Relaxed structures: amorphous Nb94Ti6 oxide

A learned potential made each cell by melting and quenching, and DFT then relaxed it at 0 K.

A cell of the glass, with its volume free (Nb26O69Ti2), relaxed in r2SCAN+rVV10:
97
Lattice="11.0125 0 0 0 11.0125 0 0 0 11.0125" pbc="T T T"
O 7.48 0.826 0.028
O 0.12 4.337 0.142
Nb 7.567 4.577 0.07
O 2.297 1.502 0.55
Nb 6.222 7.503 0.641
O 4.435 7.823 0.736
Nb 2.403 8.095 0.725
Nb 9.714 8.428 0.741
O 8.471 7.035 0.835
O 8.728 3.395 0.974
O 2.505 6.089 1.075
O 0.498 8.198 1.124
O 2.438 9.967 1.179
O 6.814 5.524 1.526
O 10.993 1.679 1.551
Nb 2.931 4.413 1.623
Nb 10.531 3.449 1.741
O 8.704 9.864 1.707
Nb 7.244 0.406 1.809
Nb 1.545 0.424 1.968
O 5.979 10.152 2.306
O 6.34 2.003 2.406
O 1.4 3.819 2.442
O 9.723 5.349 2.387
O 6.688 7.782 2.484
O 4.439 4.173 2.697
O 2.519 7.907 2.818
O 0.133 10.363 2.784
Nb 8.337 6.357 2.914
O 9.458 7.98 3.046
O 8.646 0.787 3.112
O 2.522 0.848 3.437
O 9.969 3.164 3.649
Nb 9.543 9.89 3.686
O 7.225 4.842 3.819
Nb 5.675 3.12 3.852
Nb 6.136 9.003 3.955
O 7.722 9.811 4.515
O 4.498 2.032 4.607
Nb 2.655 7.856 4.572
O 4.611 8.044 4.575
Nb 9.022 2.005 4.671
O 3.193 5.794 4.668
O 7.27 7.312 4.732
O 5.096 10.544 4.683
O 7.211 2.38 4.862
O 2.312 9.728 4.887
O 9.178 5.755 5.031
O 0.94 6.961 5.037
O 10.021 0.39 5.13
Nb 3.469 0.253 5.157
O 10.313 9.028 5.293
O 5.44 4.508 5.486
Nb 7.103 5.642 5.575
Nb 10.88 5.683 5.802
O 0.665 3.974 5.88
O 2.5 1.628 6.18
Nb 3.926 5.643 6.301
O 9.373 2.767 6.377
O 5.718 6.642 6.649
Nb 10.692 10.209 6.713
O 3.091 7.34 6.819
O 3.694 10.293 6.916
O 2.943 4.186 7.093
Nb 1.242 2.571 7.163
O 7.781 4.906 7.212
O 0.256 0.996 7.283
O 1.113 9.26 7.507
O 10.623 5.997 7.584
O 9.169 10.111 7.712
Nb 8.882 3.555 8.017
O 7.468 8.016 8.24
Nb 2.964 9.113 8.152
O 10.763 3.522 8.453
Ti 5.857 7.015 8.481
O 4.642 5.431 8.554
O 6.59 10.942 8.642
O 7.847 2.259 8.706
O 4.713 8.312 8.732
O 4.615 2.368 8.869
O 2.141 2.504 8.873
Nb 3.365 4.186 9.075
Nb 7.845 9.599 9.081
O 1.882 5.303 9.311
O 2.795 10.681 9.302
Nb 10.957 5.408 9.579
Nb 6.149 1.532 9.667
O 8.904 4.824 9.657
O 2.334 8.17 9.906
Ti 3.214 1.225 10.035
O 6.486 6.259 10.147
O 10.506 6.987 10.241
O 9.414 9.481 10.226
O 6.339 3.364 10.572
O 6.832 8.967 10.688
O 4.866 0.753 10.793
O 3.502 3.739 10.946

A cell of the glass, with its volume free (Nb28O72Ti), relaxed in r2SCAN+rVV10:
101
Lattice="11.4501 0 0 0 11.4501 0 0 0 11.4501" pbc="T T T"
O 10.526 6.313 0.013
O 5.198 0.016 0.082
Nb 5.634 6.27 0.218
O 9.522 9.117 0.286
Ti 7.431 8.839 0.52
O 5.727 8.116 0.587
O 11.345 0.089 0.855
Nb 6.846 0.754 0.939
O 2.787 1.479 1.023
O 3.999 5.955 0.954
O 2.561 10.203 1.082
Nb 2.13 5.661 1.442
O 7.272 10.433 1.439
O 8.761 1.302 1.471
O 0.413 9.04 1.554
O 6.692 5.608 1.685
O 0.188 2.471 1.875
O 2.684 3.968 1.912
O 8.338 7.881 2.032
O 5.975 1.722 2.199
Nb 10.078 8.948 2.2
Nb 10.347 1.104 2.34
O 2.402 7.374 2.269
Nb 1.984 2.303 2.586
O 0.516 5.487 2.587
Nb 2.412 9.184 2.625
O 9.931 10.642 2.964
O 9.023 5.518 3.206
Nb 7.382 6.475 3.182
O 6.329 8.138 3.355
O 0.941 0.735 3.478
O 10.433 7.718 3.544
O 3.984 9.402 3.627
O 3.573 1.706 3.694
O 9.836 1.89 4.023
Nb 10.771 5.809 3.976
O 1.511 3.415 4.144
O 5.741 5.622 4.051
O 1.308 9.669 4.085
O 5.783 11.225 4.094
Nb 5.421 1.51 4.212
O 7.152 2.426 4.462
Nb 5.646 9.207 4.653
O 2.819 6.452 4.879
O 10.294 4.323 5.149
Nb 0.953 11.262 5.124
O 7.818 6.819 5.171
O 7.629 9.714 5.244
Nb 8.772 2.753 5.414
O 3.838 3.899 5.38
Nb 4.471 5.66 5.38
O 0.239 6.619 5.467
O 5.085 7.774 5.759
O 10.725 10.645 5.768
Nb 2.042 3.157 5.906
O 1.006 1.605 6.009
O 7.817 4.221 6.124
O 2.578 11.108 6.068
O 5.101 1.499 6.168
Nb 8.863 10.66 6.201
O 8.438 0.999 6.302
O 5.188 10.204 6.421
Nb 1.813 6.987 6.518
O 1.102 4.476 6.83
Nb 7.716 6.016 6.804
O 2.174 8.744 6.759
O 5.74 5.505 6.939
O 9.598 6.119 7.108
O 9.873 3.004 7.261
O 3.459 6.236 7.281
Nb 3.671 10.123 7.329
Nb 10.685 4.617 7.387
O 3.082 2.72 7.563
O 6.961 7.471 7.914
O 8.869 9.972 7.9
Nb 4.624 1.862 7.964
Nb 5.112 7.092 8.104
O 0.909 6.673 8.222
O 6.175 2.827 8.383
O 4.156 8.676 8.489
O 4.127 0.056 8.568
O 7.924 4.926 8.914
O 10.689 4.973 9.264
O 9.944 7.596 9.388
Nb 9.366 9.326 9.694
O 5.063 6.415 9.787
O 10.862 10.429 9.873
O 4.071 2.129 9.999
Nb 7.074 3.442 9.987
Nb 0.387 6.738 10.048
O 2.044 11.18 10.248
O 7.571 9.567 10.269
Nb 9.036 5.658 10.48
O 1.002 8.382 10.526
O 7.219 1.684 10.751
Nb 3.564 0.693 10.98
O 5.855 4.289 10.952
O 7.677 6.831 11.002
O 1.609 5.667 11.105
O 8.589 4.046 11.211
Nb 0.764 10.269 11.322

A cell of the glass, with its volume free (Nb26O69Ti2), relaxed in r2SCAN+rVV10:
97
Lattice="11.1665 0 0 0 11.1665 0 0 0 11.1665" pbc="T T T"
O 7.021 6.141 0.01
O 5.596 2.877 0.254
O 6.36 0.161 0.555
O 0.392 3.933 0.614
O 10.883 8.377 0.64
Nb 10.914 0.994 0.749
Nb 7.072 2.144 0.697
O 3.611 9.525 0.69
O 8.161 3.831 0.798
Nb 1.907 9.039 0.817
O 9.619 10.787 0.767
O 1.151 10.831 0.888
O 5.918 8.57 1.041
Nb 8.461 5.565 1.295
Nb 5.231 10.367 1.546
O 2.171 7.245 1.557
O 8.485 7.626 1.596
O 3.483 5.029 1.722
Nb 9.438 9.136 1.82
O 3.87 0.558 1.9
O 1.319 1.938 2.005
O 9.989 2.124 1.984
Nb 0.002 3.624 2.414
O 7.132 1.673 2.632
O 9.943 4.983 2.59
O 7.394 5.447 2.943
Nb 2.345 0.662 2.967
O 2.169 9.799 3.016
Nb 2.902 6.313 3.156
O 8.481 10.118 3.194
O 1.482 4.565 3.344
O 10.575 8.766 3.286
O 5.831 10.44 3.3
O 4.422 7.056 3.425
O 0.624 0.195 3.964
Nb 7.2 0.489 4.065
O 1.728 7.593 4.25
O 8.199 7.481 4.399
O 0.1 2.842 4.532
Nb 0.84 9.446 4.501
O 3.108 1.273 4.563
O 8.92 1.211 4.722
Nb 7.516 5.676 4.807
Nb 8.887 9.09 5.001
O 2.781 5.651 5.207
O 6.13 1.368 5.314
O 7.289 3.832 5.309
Nb 1.3 4.253 5.304
Nb 10.605 1.192 5.517
O 7.488 10.144 5.474
O 5.908 6.174 5.623
O 10.764 7.948 5.624
O 10.39 10.324 5.575
O 2.008 9.304 5.972
O 0.114 5.28 6.141
Nb 2.454 7.423 6.17
O 8.841 5.834 6.273
O 1.323 0.684 6.449
O 2.222 3.179 6.479
Nb 3.041 1.148 6.617
Nb 6.429 2.749 6.641
O 4.183 7.874 6.897
O 8.678 8.316 6.948
O 4.586 2.661 7.017
Nb 10.231 6.856 7.037
O 10.187 1.828 7.146
O 4.102 10.775 7.11
Nb 5.369 5.97 7.466
O 1.272 7.115 7.464
O 7.551 1.861 7.767
O 6.382 4.494 7.761
O 3.701 5.27 7.785
Nb 5.095 9.372 7.911
O 6.837 10.022 7.936
Ti 2.937 3.481 8.414
O 2.86 1.704 8.49
O 6.105 7.363 8.538
Nb 8.534 9.395 8.587
O 9.378 10.973 8.747
O 1.123 3.77 8.803
O 10.553 5.876 8.775
O 10.281 8.271 8.781
Ti 9.088 1.748 8.87
O 9.39 3.584 9.158
O 4.829 9.317 9.645
Nb 10.922 4.252 9.91
O 3.406 4.035 10.148
Nb 11.164 7.315 10.198
O 1.607 8.44 10.22
O 7.794 8.704 10.165
O 8.08 1.592 10.342
O 10.828 1.798 10.282
O 1.328 5.893 10.402
O 4.368 6.722 10.581
Nb 6.147 7.647 10.642
Nb 3.093 5.529 11.161
O 9.95 5.943 11.152

A cell of the glass, with its volume free (Nb28O72Ti), relaxed in r2SCAN+rVV10:
101
Lattice="11.6717 0 0 0 11.6717 0 0 0 11.6717" pbc="T T T"
O 5.176 8.646 0.046
O 7.463 3.049 0.115
O 0.732 7.107 0.301
Nb 8.471 10.084 0.385
O 5.206 5.345 0.494
O 7.804 8.275 0.518
Nb 3.372 4.509 0.563
Nb 6.226 7.16 0.586
O 1.649 1.158 0.745
O 6.634 10.681 0.832
Nb 8.801 1.892 0.908
O 4.442 3.056 0.918
O 10.644 2.202 1.119
Nb 4.806 10.286 1.07
O 1.507 4.343 1.161
Nb 6.293 3.849 1.397
O 7.472 5.571 1.376
O 10.559 5.672 1.771
O 3.063 6.076 1.793
O 3.414 9.047 1.803
O 9.551 10.303 1.805
Nb 0.909 6.021 1.898
Nb 0.472 1.418 2.223
O 5.414 7.407 2.288
O 8.323 0.929 2.446
O 6.125 2.16 2.439
O 8.24 3.505 2.546
Nb 9.005 5.413 2.709
O 4.455 11.119 2.811
O 1.542 11.369 2.858
O 1.55 7.477 3.016
Nb 3.467 7.625 2.994
O 10.813 0.57 3.238
O 5.606 4.599 3.155
O 8.493 7.175 3.16
O 1.056 2.631 3.36
O 0.565 5.163 3.615
O 7.888 9.861 3.719
Nb 9.323 11.164 3.711
Nb 7.269 2.054 3.922
Nb 2.911 10.948 3.937
O 3.374 9.078 4.415
O 9.407 5 4.512
Nb 7.672 8.192 4.55
O 4.184 6.552 4.648
O 10.49 9.975 4.611
O 8.374 0.724 4.822
O 3.008 3.413 4.822
Nb 1.269 4.117 4.936
Nb 5.499 5.234 4.856
O 5.895 8.696 4.947
O 3.075 0.781 5.026
O 5.752 1.487 4.991
O 7.317 3.602 5.048
O 7.008 6.249 5.259
O 1.57 10.538 5.691
Nb 4.24 2.238 5.797
O 11.632 3.191 5.864
O 1.779 5.621 5.99
O 8.761 8.246 5.973
O 5.048 3.947 6.169
Nb 4.499 8.842 6.233
Nb 11.481 9.961 6.241
O 10.72 0.292 6.284
Nb 8.569 4.569 6.276
O 11.467 8.12 6.477
O 4.119 10.563 6.613
O 9.255 2.97 6.902
O 2.997 7.902 6.874
Nb 10.915 1.897 7.143
O 9.827 5.847 7.051
O 1.217 1.332 7.229
Nb 2.428 11.645 7.28
O 3.848 1.484 7.4
O 7.303 5.107 7.629
Nb 2.767 6.143 7.568
Nb 9.862 7.641 7.629
O 5.664 8.216 7.619
O 10.019 9.748 7.751
O 2.248 4.171 7.945
O 4.572 5.913 7.886
O 0.706 10.524 7.995
Nb 6.433 6.652 8.444
O 8.149 7.512 8.447
O 11.453 2.935 8.709
O 10.328 0.681 8.85
O 1.921 6.816 9.103
O 2.858 11.309 9.067
O 10.861 7.601 9.266
Nb 10.819 10.699 9.275
Nb 1.342 3.645 9.423
O 2.076 2.003 10.022
O 0.186 4.972 10.247
Ti 0.474 6.719 10.221
O 6.275 6.629 10.251
O 2.909 4.571 10.496
O 9.577 9.885 10.523
O 0.594 10.966 10.619
Nb 2.162 0.292 10.783
O 8.651 0.434 11.523
O 3.799 11.291 11.582

A cell of the glass, with its volume free (Nb26O69Ti2), relaxed in r2SCAN+rVV10:
97
Lattice="11.5726 0 0 0 11.5726 0 0 0 11.5726" pbc="T T T"
Nb 10.666 3.156 0.135
O 9.847 4.759 0.211
Nb 8.4 6.246 0.313
O 0.256 7.089 0.262
Nb 5.74 4.134 0.382
O 7.084 7.75 0.594
O 8.962 2.256 0.746
Nb 3.519 9.986 0.802
O 7.667 0.235 0.952
O 1.765 9.612 1.03
O 6.369 2.538 1.083
Nb 5.382 7.394 1.203
O 4.093 4.031 1.254
O 2.212 5.72 1.542
O 6.842 5.369 1.578
O 3.594 0.047 1.85
O 11.438 2.46 1.799
O 9.107 6.435 2.021
O 4.807 9.009 2.01
Nb 7.495 1.474 2.355
O 4.496 6.32 2.717
Nb 3.172 4.594 2.814
O 3.391 2.679 3.124
O 7.558 3.504 3.186
O 10.122 4.364 3.173
Nb 8.275 5.161 3.257
Nb 3.003 0.878 3.44
O 6.438 0.538 3.525
Nb 11.495 3.159 3.545
O 9.006 1.45 3.563
O 1.399 4.31 3.605
O 6.999 6.673 3.835
O 1.218 1.518 4.042
O 2.054 10.71 4.091
O 4.07 4.826 4.567
Nb 5.321 6.454 4.567
O 10.713 0.007 4.766
O 4.155 0.554 4.822
O 8.761 5.271 5.187
O 5.975 2.396 5.263
O 10.637 2.829 5.289
Nb 0.906 11.352 5.349
Nb 9.353 1.148 5.415
O 4.576 7.886 5.42
Nb 5.955 0.279 5.572
O 7.855 0.036 5.656
O 5.972 5.387 5.982
Nb 5.029 3.67 6.058
O 5.45 10.181 6.209
O 3.341 2.881 6.315
O 0.289 9.82 6.277
O 8.434 2.599 6.452
Nb 9.343 4.2 6.536
O 1.753 0.808 6.693
O 11.133 4.764 7.061
O 1.231 7.186 7.164
Nb 4.326 8.828 7.18
O 10.21 0.776 7.308
O 5.814 0.901 7.438
O 2.727 9.6 7.366
Nb 2.315 2.268 7.838
O 5.744 3.522 7.825
O 3.781 7.039 7.859
Nb 0.718 8.928 7.88
O 8.418 4.849 8.045
Nb 0.916 5.562 8.03
O 2.208 4.227 8.144
O 10.661 8.362 8.499
O 0.618 2.172 8.661
O 5.112 8.817 8.906
O 0.453 10.845 8.855
Nb 10.859 0.814 9.012
O 3.622 1.682 9
Ti 6.912 4.532 9.04
O 5.967 6.088 9.011
Nb 5.615 1.753 9.091
O 7.477 2.507 9.463
O 0.12 5.995 9.607
Nb 4.486 7.094 9.636
O 1.311 8.701 9.753
O 9.22 0.04 9.923
O 10.047 2.384 10.068
O 2.734 6.229 10.123
O 5.302 3.494 10.235
O 6.278 0.566 10.329
Ti 10.957 7.958 10.386
O 9.248 7.284 10.633
O 3.019 10.775 10.746
Nb 8.163 1.232 10.842
O 7.424 4.858 10.821
Nb 1.026 10.469 10.837
O 0.335 0.58 10.986
O 10.934 9.553 11.198
O 0.833 3.965 11.283
O 4.25 8.323 11.338
Nb 1.437 5.756 11.412
O 4.989 6.057 11.403
